Relaxed crystal structures

BaHBr (P4/nmm), relaxed in r2SCAN+rVV10:
{"group": "P4/nmm", "origin": 2, "cell": {"a": 4.52, "c": 7.321}, "sites": [["Ba", "2c", 0.25, 0.25, 0.1943], ["H", "2a", 0.75, 0.25, 0], ["Br", "2c", 0.25, 0.25, 0.6568]]}

BaBiO2Br (Cmcm), relaxed in r2SCAN+rVV10:
{"group": "Cmcm", "cell": {"a": 5.966, "b": 13.204, "c": 5.758}, "sites": [["Ba", "4c", 0, 0.387, 0.25], ["Bi", "4c", 0, 0.0746, 0.25], ["O", "8e", 0.2244, 0, 0], ["Br", "4c", 0, 0.7471, 0.25]]}

BaPbBr2F2 (P4mm), relaxed in r2SCAN+rVV10:
{"group": "P4mm", "cell": {"a": 4.345, "c": 7.417}, "sites": [["Ba", "1a", 0, 0, 0.207], ["Pb", "1b", 0.5, 0.5, 0.8215], ["F", "2c", 0.5, 0, 0.0086], ["Br", "1b", 0.5, 0.5, 0.3766], ["Br", "1a", 0, 0, 0.6732]]}

BaPb2Br2F4 (I4/mmm), relaxed in r2SCAN+rVV10:
{"group": "I4/mmm", "cell": {"a": 4.239, "c": 21.064}, "sites": [["Ba", "2a", 0, 0, 0], ["Pb", "4e", 0, 0, 0.357], ["F", "8g", 0, 0.5, 0.0742], ["Br", "4e", 0, 0, 0.1978]]}

BaSnBr2F2 (P4mm), relaxed in r2SCAN:
{"group": "P4mm", "cell": {"a": 4.306, "c": 7.606}, "sites": [["Ba", "1a", 0, 0, 0.202], ["Sn", "1b", 0.5, 0.5, 0.8244], ["F", "2c", 0.5, 0, -0.0012], ["Br", "1b", 0.5, 0.5, 0.366], ["Br", "1a", 0, 0, 0.6691]]}

TlBa2Br3F2 (I4/mmm), relaxed in r2SCAN+rVV10:
{"group": "I4/mmm", "cell": {"a": 4.535, "c": 22.62}, "sites": [["Ba", "4e", 0, 0, 0.3117], ["Tl", "2a", 0, 0, 0], ["Br", "2b", 0, 0, 0.5], ["Br", "4e", 0, 0, 0.1414], ["F", "4d", 0, 0.5, 0.25]]}

Ba2H3Br (P-3m1), relaxed in r2SCAN:
{"group": "P-3m1", "cell": {"a": 4.457, "c": 7.623}, "sites": [["Ba", "2d", "1/3", "2/3", 0.1968], ["H", "1a", 0, 0, 0], ["H", "2d", "1/3", "2/3", 0.8482], ["Br", "1b", 0, 0, 0.5]]}

Ba2SnBrF5 (P4mm), relaxed in r2SCAN:
{"group": "P4mm", "cell": {"a": 4.353, "c": 9.552}, "sites": [["Sn", "1a", 0, 0, 0], ["F", "2c", 0.5, 0, 0.0729], ["F", "1a", 0, 0, 0.2195], ["Ba", "1b", 0.5, 0.5, 0.2683], ["F", "2c", 0.5, 0, 0.4321], ["Ba", "1a", 0, 0, 0.58], ["Br", "1b", 0.5, 0.5, 0.737]]}

BaSnBr3F (P21/m), relaxed in r2SCAN+rVV10:
{"group": "P2_1/m", "cell": {"a": 8.642, "b": 4.415, "c": 10.475, "beta": 108.67}, "sites": [["Ba", "2e", 0.3119, 0.75, 0.1101], ["F", "2e", 0.2181, 0.25, 0.2086], ["Sn", "2e", 0.0734, 0.25, 0.3334], ["Br", "2e", 0.292, 0.75, 0.4448], ["Br", "2e", 0.9267, 0.75, 0.1266], ["Br", "2e", 0.5952, 0.25, 0.1699]]}

BaSn2BrF5 (P4mm), relaxed in r2SCAN:
{"group": "P4mm", "cell": {"a": 4.183, "c": 9.486}, "sites": [["Sn", "1a", 0, 0, 0], ["F", "2c", 0.5, 0, 0.0862], ["F", "1a", 0, 0, 0.2403], ["Ba", "1b", 0.5, 0.5, 0.2841], ["F", "2c", 0.5, 0, 0.4652], ["Sn", "1a", 0, 0, 0.5931], ["Br", "1b", 0.5, 0.5, 0.753]]}

BaPb2BrF5 (P4/mmm), relaxed in r2SCAN+rVV10:
{"group": "P4/mmm", "cell": {"a": 4.151, "c": 9.68}, "sites": [["Ba", "1a", 0, 0, 0], ["Pb", "2h", 0.5, 0.5, 0.3012], ["Br", "1b", 0, 0, 0.5], ["F", "1c", 0.5, 0.5, 0], ["F", "4i", 0, 0.5, 0.1894]]}

BaSnBrCl3 (P21/m), relaxed in r2SCAN+rVV10:
{"group": "P2_1/m", "cell": {"a": 7.89, "b": 4.637, "c": 9.2, "beta": 90.3}, "sites": [["Sn", "2e", 0.2455, 0.25, 0.0894], ["Ba", "2e", 0.243, 0.75, 0.6172], ["Cl", "2e", 0.1411, 0.25, 0.4144], ["Cl", "2e", 0.3544, 0.75, 0.9458], ["Cl", "2e", 0.041, 0.25, 0.8486], ["Br", "2e", 0.4742, 0.75, 0.3187]]}

BaSbO2Br (Cmcm), relaxed in r2SCAN:
{"group": "Cmcm", "cell": {"a": 5.954, "b": 13.462, "c": 5.595}, "sites": [["Ba", "4c", 0, 0.3807, 0.25], ["Sb", "4c", 0, 0.0663, 0.25], ["O", "8e", 0.2144, 0, 0], ["Br", "4c", 0, 0.7489, 0.25]]}

Ba2PbBrF5 (P4mm), relaxed in r2SCAN+rVV10:
{"group": "P4mm", "cell": {"a": 4.387, "c": 9.341}, "sites": [["Pb", "1a", 0, 0, 0], ["F", "2c", 0.5, 0, 0.0867], ["F", "1a", 0, 0, 0.2426], ["Ba", "1b", 0.5, 0.5, 0.2737], ["F", "2c", 0.5, 0, 0.4449], ["Ba", "1a", 0, 0, 0.5802], ["Br", "1b", 0.5, 0.5, 0.7593]]}

Ba2OBr2 (Ibam), relaxed in r2SCAN+rVV10:
{"group": "Ibam", "cell": {"a": 7.185, "b": 13.108, "c": 6.573}, "sites": [["Ba", "8j", 0.1871, 0.099, 0], ["O", "4a", 0, 0, 0.25], ["Br", "8j", 0.6551, 0.1473, 0]]}
